Relaxed structures from a DFT study of N on Si's site next to Se on Si's site in Si (Fd-3m)

They can include metastable forms, forms that only their symmetry keeps from distorting, and reference structures, such as a clean host or a free molecule. Many lattices were held, and may come from another functional. Learned potentials proposed many of the starting structures, and made any amorphous part.

A supercell with the defect (1 N, 1 Se and 214 Si atoms, net moment 1 μB), relaxed in r2SCAN:
216
Lattice="16.3327 0 0 0 0 16.3327 0 -16.3327 0" pbc="T T T"
Si 0.681 -15.657 0.685
Si 6.114 -15.663 0.687
Si 11.557 -15.656 0.701
Si 3.399 -12.943 0.682
Si 8.842 -12.933 0.688
Si 14.289 -12.923 0.702
Si 0.685 -10.201 0.69
Si 6.125 -10.212 0.678
Si 11.569 -10.204 0.685
Si 3.408 -7.489 0.66
Si 8.851 -7.484 0.675
Si 14.298 -7.473 0.678
Si 0.686 -4.762 0.672
Si 6.132 -4.763 0.66
Si 11.578 -4.759 0.677
Si 3.404 -2.044 0.674
Si 8.838 -2.047 0.691
Si 14.293 -2.044 0.685
Si 15.652 -14.298 2.05
Si 7.483 -11.573 2.046
Si 4.764 -8.854 2.034
Si 10.21 -8.844 2.044
Si 15.654 -8.84 2.046
Si 2.049 -6.134 2.022
Si 7.494 -6.122 2.032
Si 12.939 -6.114 2.047
Si 4.777 -3.405 2.023
Si 15.661 -3.404 2.04
Si 2.043 -0.688 2.041
Si 7.481 -0.684 2.05
Si 12.932 -0.684 2.049
Si 4.754 -14.302 2.052
Si 10.199 -14.293 2.058
Si 2.036 -11.598 2.057
Si 12.926 -11.564 2.057
Si 10.235 -3.395 2.053
Si 3.396 -15.669 3.419
Si 8.845 -15.665 3.416
Si 14.294 -15.661 3.406
Si 0.684 -12.98 3.445
Si 6.125 -12.944 3.407
Si 11.567 -12.935 3.415
Si 3.408 -10.23 3.399
Si 8.851 -10.214 3.404
Si 14.298 -10.21 3.415
Si 0.693 -7.485 3.403
Si 6.137 -7.496 3.391
Si 11.58 -7.486 3.402
Si 3.427 -4.784 3.371
Si 8.868 -4.767 3.395
Si 14.305 -4.758 3.415
Si 0.691 -2.054 3.406
Si 6.126 -2.055 3.405
Si 11.613 -2.052 3.441
Si 4.781 -6.137 4.749
Si 2.075 -3.432 4.73
Si 2.028 -14.376 4.841
Si 7.479 -14.304 4.777
Si 12.935 -14.301 4.769
Si 4.76 -11.594 4.772
Si 10.207 -11.573 4.773
Si 15.657 -11.587 4.775
Si 2.049 -8.866 4.753
Si 7.494 -8.855 4.764
Si 12.939 -8.841 4.773
Si 10.233 -6.119 4.766
Si 15.668 -6.12 4.766
Si 7.507 -3.408 4.752
Si 13.012 -3.388 4.835
Si 4.762 -0.694 4.768
Si 10.222 -0.686 4.768
Si 15.656 -0.688 4.765
Si 6.11 -15.669 6.135
Si 11.589 -15.666 6.136
Si 3.392 -12.964 6.138
Si 14.299 -12.957 6.141
Si 8.848 -12.945 6.132
Si 0.685 -10.219 6.127
Si 6.132 -10.229 6.124
Si 11.579 -10.213 6.128
Si 3.426 -7.516 6.102
Si 8.868 -7.492 6.119
Si 14.307 -7.474 6.13
Si 0.726 -4.773 6.112
Si 6.158 -4.783 6.103
Si 11.601 -4.753 6.133
Si 3.416 -2.086 6.112
Si 8.855 -2.045 6.124
Si 0.681 -15.805 6.241
Si 14.437 -2.047 6.238
Si 4.687 -14.376 7.503
Si 10.216 -14.303 7.491
Si 15.666 -14.328 7.507
Si 2.042 -11.583 7.49
Si 7.472 -11.599 7.495
Si 12.939 -11.578 7.491
Si 4.775 -8.865 7.48
Si 10.236 -8.833 7.489
Si 15.661 -8.848 7.483
Si 2.075 -6.154 7.452
Si 7.506 -6.135 7.478
Si 13.018 -6.047 7.496
Si 4.798 -3.43 7.453
Si 10.219 -3.401 7.483
Si 7.488 -0.688 7.485
Si 12.959 -0.698 7.5
Si 16.018 -3.272 7.603
Si 1.921 -1.046 7.606
N 1.073 -2.43 8.455
Si 3.286 -15.805 8.847
Si 8.843 -15.656 8.847
Si 14.176 -15.559 8.846
Si 6.082 -12.98 8.848
Si 11.545 -12.908 8.849
Si 3.403 -10.217 8.846
Si 8.838 -10.199 8.842
Si 14.294 -10.206 8.845
Si 0.693 -7.481 8.833
Si 6.123 -7.481 8.835
Si 11.617 -7.443 8.838
Si 3.413 -4.77 8.8
Si 8.853 -4.762 8.841
Si 14.441 -4.648 8.84
Si 6.122 -2.05 8.837
Si 11.572 -2.038 8.848
Si 0.675 -12.94 8.855
Si 1.924 -3.271 9.843
Si 2.021 -14.327 10.197
Si 7.478 -14.298 10.209
Si 4.754 -11.586 10.208
Si 10.188 -11.552 10.215
Si 15.649 -11.567 10.211
Si 2.043 -8.846 10.199
Si 7.479 -8.837 10.205
Si 12.934 -8.839 10.204
Si 4.758 -6.115 10.192
Si 10.225 -6.112 10.198
Si 15.66 -6.12 10.2
Si 7.487 -3.401 10.199
Si 12.966 -3.377 10.188
Si 4.762 -0.686 10.206
Si 10.204 -0.679 10.209
Si 12.874 -14.239 10.255
Se 15.574 -0.604 10.286
Si 0.688 -4.647 11.419
Si 3.288 -2.046 11.425
Si 6.12 -15.658 11.568
Si 11.529 -15.635 11.589
Si 3.385 -12.954 11.566
Si 8.825 -12.921 11.571
Si 14.271 -12.897 11.588
Si 0.681 -10.204 11.566
Si 6.112 -10.205 11.565
Si 11.559 -10.189 11.568
Si 3.395 -7.469 11.552
Si 8.846 -7.47 11.56
Si 14.296 -7.48 11.561
Si 6.109 -4.752 11.554
Si 11.592 -4.745 11.558
Si 8.841 -2.041 11.567
Si 0.681 -15.56 11.684
Si 14.19 -2.029 11.669
Si 2.029 -6.046 12.845
Si 4.759 -14.297 12.928
Si 10.177 -14.275 12.948
Si 2.035 -11.574 12.924
Si 7.47 -11.56 12.935
Si 12.912 -11.543 12.946
Si 4.752 -8.834 12.921
Si 10.199 -8.831 12.929
Si 15.653 -8.838 12.924
Si 7.477 -6.108 12.918
Si 12.936 -6.117 12.921
Si 4.692 -3.383 12.851
Si 10.214 -3.395 12.92
Si 15.671 -3.377 12.893
Si 2.028 -0.697 12.904
Si 7.477 -0.68 12.927
Si 15.604 -14.239 12.986
Si 12.874 -0.629 12.985
Si 0.685 -7.443 14.244
Si 6.085 -2.044 14.249
Si 3.391 -15.662 14.275
Si 8.825 -15.653 14.303
Si 14.27 -15.635 14.33
Si 0.677 -12.907 14.316
Si 6.113 -12.931 14.295
Si 11.557 -12.923 14.301
Si 3.399 -10.207 14.282
Si 8.842 -10.202 14.291
Si 14.289 -10.189 14.299
Si 6.125 -7.481 14.28
Si 11.568 -7.473 14.288
Si 3.393 -4.75 14.259
Si 8.846 -4.756 14.28
Si 14.299 -4.746 14.265
Si 0.678 -2.037 14.288
Si 11.544 -2.04 14.314
Si 2.036 -14.299 15.647
Si 2.036 -8.831 15.625
Si 7.482 -8.842 15.649
Si 4.76 -6.115 15.628
Si 10.207 -6.113 15.648
Si 15.659 -6.111 15.634
Si 2.043 -3.399 15.642
Si 7.472 -3.391 15.625
Si 12.938 -3.396 15.644
Si 4.759 -0.681 15.642
Si 7.47 -14.29 15.664
Si 12.911 -14.276 15.682
Si 4.754 -11.568 15.654
Si 10.199 -11.562 15.66
Si 15.642 -11.551 15.671
Si 12.926 -8.832 15.656
Si 10.188 -0.674 15.67
Si 15.65 -0.679 15.657

A supercell with the defect (1 N, 1 Se and 62 Si atoms, net moment 1 μB), relaxed in r2SCAN:
64
Lattice="10.8884 0 0 0 0 10.8885 0 -10.8885 0" pbc="T T T"
Si 0.696 -4.661 0.548
Si 3.293 -2.053 0.55
Si 6.084 -10.198 0.699
Si 3.382 -7.492 0.662
Si 8.83 -7.448 0.697
Si 6.127 -4.739 0.669
Si 0.686 -10.118 0.8
Si 8.749 -2.03 0.778
Si 2.028 -6.079 1.972
Si 4.723 -3.375 1.98
Si 10.233 -3.379 2.01
Si 2.025 -0.699 2.016
Si 4.732 -8.835 2.055
Si 10.16 -8.792 2.098
Si 7.47 -6.091 2.056
Si 7.426 -0.635 2.1
Si 3.387 -10.238 3.396
Si 8.828 -10.2 3.442
Si 0.691 -7.468 3.424
Si 6.124 -7.49 3.403
Si 3.422 -4.779 3.356
Si 8.858 -4.74 3.4
Si 6.105 -2.064 3.424
Si 0.687 -2.05 3.407
Si 2.077 -3.426 4.726
Si 2.027 -8.92 4.802
Si 7.472 -8.836 4.794
Si 4.772 -6.132 4.756
Si 10.218 -6.105 4.778
Si 7.549 -3.376 4.805
Si 4.756 -0.681 4.773
Si 10.205 -0.686 4.766
Si 6.132 -10.237 6.142
Si 3.421 -7.542 6.107
Si 8.866 -7.495 6.145
Si 0.731 -4.768 6.122
Si 6.172 -4.778 6.106
Si 3.414 -2.081 6.114
Si 0.676 -10.353 6.23
Si 8.978 -2.051 6.234
Si 4.726 -8.919 7.501
Si 10.226 -8.877 7.505
Si 2.075 -6.167 7.452
Si 7.557 -6.079 7.498
Si 4.803 -3.425 7.451
Si 7.511 -0.699 7.502
Si 10.569 -3.263 7.599
Si 1.92 -1.034 7.608
N 1.057 -2.42 8.471
Si 8.725 -10.116 8.842
Si 0.685 -7.488 8.843
Si 6.103 -7.466 8.835
Si 3.405 -4.768 8.795
Si 8.981 -4.662 8.831
Si 6.122 -2.049 8.842
Si 3.299 -10.354 8.851
Si 1.929 -3.264 9.848
Si 2.024 -8.877 10.19
Si 4.749 -6.103 10.197
Si 10.211 -6.117 10.205
Si 7.518 -3.38 10.183
Si 4.761 -0.686 10.213
Si 7.427 -8.79 10.255
Se 10.131 -0.593 10.282

A supercell with the defect (1 N, 1 Se and 62 Si atoms, net moment 1 μB), relaxed in HSE06:
64
Lattice="10.8884 0 0 0 0 10.8885 0 -10.8885 0" pbc="T T T"
Si 0.696 -4.66 0.546
Si 3.293 -2.052 0.547
Si 6.083 -10.198 0.7
Si 3.381 -7.493 0.661
Si 8.829 -7.447 0.698
Si 6.127 -4.737 0.668
Si 0.681 -10.118 0.8
Si 8.748 -2.025 0.78
Si 2.028 -6.078 1.97
Si 4.722 -3.373 1.978
Si 10.234 -3.377 2.009
Si 2.025 -0.701 2.015
Si 4.731 -8.835 2.055
Si 10.159 -8.79 2.1
Si 7.47 -6.09 2.056
Si 7.424 -0.632 2.103
Si 3.385 -10.24 3.395
Si 8.828 -10.199 3.443
Si 0.692 -7.467 3.425
Si 6.125 -7.491 3.403
Si 3.423 -4.78 3.354
Si 8.858 -4.739 3.399
Si 0.687 -2.051 3.407
Si 6.104 -2.063 3.425
Si 2.079 -3.428 4.724
Si 2.026 -8.922 4.802
Si 7.473 -8.836 4.795
Si 4.774 -6.132 4.754
Si 10.218 -6.104 4.778
Si 7.55 -3.374 4.806
Si 4.755 -0.682 4.774
Si 10.206 -0.686 4.765
Si 6.134 -10.239 6.143
Si 3.423 -7.545 6.105
Si 8.866 -7.496 6.146
Si 0.733 -4.77 6.122
Si 6.173 -4.779 6.105
Si 3.414 -2.084 6.115
Si 0.677 -10.355 6.231
Si 8.981 -2.051 6.234
Si 2.077 -6.17 7.449
Si 4.727 -8.921 7.501
Si 10.227 -8.879 7.506
Si 7.559 -6.079 7.498
Si 4.805 -3.427 7.45
Si 7.513 -0.701 7.503
Si 10.576 -3.263 7.601
Si 1.918 -1.039 7.609
N 1.053 -2.415 8.475
Si 3.298 -10.356 8.85
Si 8.725 -10.117 8.847
Si 0.685 -7.489 8.843
Si 6.102 -7.465 8.835
Si 3.404 -4.769 8.792
Si 8.983 -4.661 8.831
Si 6.121 -2.05 8.842
Si 1.927 -3.263 9.841
Si 2.024 -8.879 10.188
Si 4.748 -6.102 10.197
Si 10.212 -6.117 10.204
Si 7.519 -3.378 10.182
Si 4.762 -0.686 10.211
Si 7.425 -8.788 10.256
Se 10.123 -0.584 10.292

A supercell with the defect (1 N, 1 Se and 62 Si atoms, net moment 1 μB), relaxed in PBEsol:
64
Lattice="10.8884 0 0 0 0 10.8885 0 -10.8885 0" pbc="T T T"
Si 0.704 -4.657 0.543
Si 3.286 -2.057 0.547
Si 6.08 -10.197 0.702
Si 3.379 -7.493 0.659
Si 8.827 -7.438 0.701
Si 6.126 -4.735 0.668
Si 0.674 -10.113 0.797
Si 8.75 -2.025 0.779
Si 2.026 -6.078 1.967
Si 4.718 -3.371 1.976
Si 10.236 -3.379 2.007
Si 2.02 -0.7 2.012
Si 4.728 -8.831 2.057
Si 10.152 -8.786 2.103
Si 7.465 -6.084 2.061
Si 7.423 -0.631 2.105
Si 3.384 -10.239 3.394
Si 8.826 -10.199 3.447
Si 0.695 -7.469 3.424
Si 6.124 -7.491 3.404
Si 3.425 -4.782 3.352
Si 8.858 -4.736 3.4
Si 0.686 -2.051 3.409
Si 6.103 -2.07 3.425
Si 2.08 -3.428 4.723
Si 2.024 -8.925 4.804
Si 7.471 -8.833 4.798
Si 4.772 -6.132 4.756
Si 10.218 -6.106 4.776
Si 7.551 -3.372 4.809
Si 4.758 -0.68 4.771
Si 10.203 -0.687 4.766
Si 6.136 -10.239 6.146
Si 3.424 -7.548 6.104
Si 8.867 -7.496 6.147
Si 0.733 -4.77 6.12
Si 6.174 -4.781 6.104
Si 3.414 -2.08 6.114
Si 0.677 -10.36 6.234
Si 8.981 -2.056 6.24
Si 2.078 -6.17 7.448
Si 4.806 -3.425 7.45
Si 4.724 -8.925 7.505
Si 10.23 -8.878 7.506
Si 7.561 -6.078 7.499
Si 7.517 -0.7 7.509
Si 10.572 -3.264 7.596
Si 1.917 -1.036 7.611
N 1.05 -2.418 8.477
Si 0.686 -7.484 8.841
Si 6.104 -7.467 8.831
Si 3.406 -4.77 8.791
Si 8.984 -4.659 8.824
Si 6.12 -2.049 8.844
Si 3.294 -10.36 8.85
Si 8.73 -10.112 8.855
Si 1.93 -3.264 9.843
Si 2.022 -8.878 10.185
Si 4.75 -6.104 10.196
Si 10.211 -6.115 10.204
Si 7.521 -3.38 10.18
Si 4.761 -0.687 10.215
Si 7.424 -8.784 10.264
Se 10.151 -0.606 10.266

A supercell with the defect (1 N, 1 Se and 62 Si atoms, net moment 1 μB), relaxed in RPBE:
64
Lattice="10.8884 0 0 0 0 10.8885 0 -10.8885 0" pbc="T T T"
Si 0.703 -4.659 0.547
Si 3.291 -2.057 0.551
Si 6.082 -10.197 0.701
Si 3.381 -7.493 0.661
Si 8.83 -7.442 0.698
Si 6.127 -4.737 0.668
Si 0.682 -10.113 0.799
Si 8.747 -2.031 0.782
Si 2.026 -6.079 1.97
Si 4.721 -3.372 1.979
Si 10.235 -3.381 2.01
Si 2.023 -0.701 2.015
Si 4.729 -8.833 2.056
Si 10.156 -8.788 2.101
Si 7.467 -6.088 2.058
Si 7.423 -0.633 2.104
Si 3.384 -10.239 3.395
Si 8.827 -10.199 3.444
Si 0.695 -7.468 3.424
Si 6.124 -7.491 3.403
Si 3.424 -4.78 3.354
Si 8.858 -4.738 3.4
Si 0.686 -2.051 3.409
Si 6.104 -2.069 3.425
Si 2.078 -3.427 4.724
Si 2.024 -8.922 4.803
Si 7.471 -8.835 4.796
Si 4.772 -6.132 4.756
Si 10.217 -6.107 4.776
Si 7.55 -3.373 4.806
Si 4.758 -0.681 4.771
Si 10.203 -0.687 4.768
Si 6.134 -10.238 6.143
Si 3.423 -7.546 6.104
Si 8.867 -7.496 6.145
Si 0.731 -4.771 6.12
Si 6.173 -4.78 6.105
Si 3.416 -2.08 6.113
Si 0.678 -10.354 6.231
Si 8.977 -2.056 6.235
Si 2.077 -6.169 7.45
Si 4.726 -8.922 7.504
Si 10.229 -8.877 7.504
Si 7.559 -6.079 7.499
Si 4.804 -3.426 7.451
Si 7.513 -0.701 7.504
Si 10.564 -3.266 7.594
Si 1.923 -1.028 7.605
N 1.047 -2.411 8.48
Si 3.298 -10.354 8.849
Si 8.726 -10.112 8.846
Si 0.685 -7.485 8.842
Si 6.103 -7.466 8.832
Si 3.407 -4.77 8.795
Si 8.981 -4.66 8.824
Si 6.12 -2.049 8.844
Si 1.933 -3.266 9.852
Si 2.024 -8.876 10.186
Si 4.75 -6.105 10.197
Si 10.212 -6.114 10.204
Si 7.518 -3.382 10.181
Si 4.76 -0.687 10.215
Si 7.425 -8.786 10.26
Se 10.143 -0.603 10.271
